Relaxed crystal structures

CsCd4Bi3 (P4/mmm), relaxed in r2SCAN+rVV10:
{"group": "P4/mmm", "cell": {"a": 4.799, "c": 11.509}, "sites": [["Cs", "1a", 0, 0, 0], ["Cd", "4i", 0, 0.5, 0.333], ["Bi", "1b", 0, 0, 0.5], ["Bi", "2h", 0.5, 0.5, 0.1838]]}

Cs2AgBi (Cmcm), relaxed in r2SCAN+rVV10:
{"group": "Cmcm", "cell": {"a": 11.679, "b": 8.487, "c": 6.867}, "sites": [["Cs", "8g", 0.3312, 0.1606, 0.25], ["Ag", "4a", 0, 0, 0], ["Bi", "4c", 0, 0.2553, 0.25]]}

Cs4MgBi2 (R-3m), relaxed in r2SCAN+rVV10:
{"group": "R-3m", "cell": {"a": 6.682, "c": 31.26}, "sites": [["Mg", "3a", 0, 0, 0], ["Bi", "6c", 0, 0, 0.0865], ["Cs", "6c", 0, 0, 0.2094], ["Cs", "6c", 0, 0, 0.383]]}

Cs2CuBi (Cmcm), relaxed in r2SCAN+rVV10:
{"group": "Cmcm", "cell": {"a": 11.812, "b": 7.836, "c": 7.046}, "sites": [["Cs", "8g", 0.336, 0.1815, 0.25], ["Cu", "4a", 0, 0, 0], ["Bi", "4c", 0, 0.2374, 0.25]]}

CsCa4Bi3 (P4/mmm), relaxed in r2SCAN+rVV10:
{"group": "P4/mmm", "cell": {"a": 5.366, "c": 11.742}, "sites": [["Cs", "1a", 0, 0, 0], ["Ca", "4i", 0, 0.5, 0.3331], ["Bi", "1b", 0, 0, 0.5], ["Bi", "2h", 0.5, 0.5, 0.1952]]}

CsCaBi (Pnma), relaxed in r2SCAN+rVV10:
{"group": "Pnma", "cell": {"a": 9.831, "b": 5.569, "c": 8.958}, "sites": [["Cs", "4c", -0.0027, 0.25, 0.6495], ["Ca", "4c", 0.1407, 0.25, 0.0731], ["Bi", "4c", 0.315, 0.25, 0.384]]}
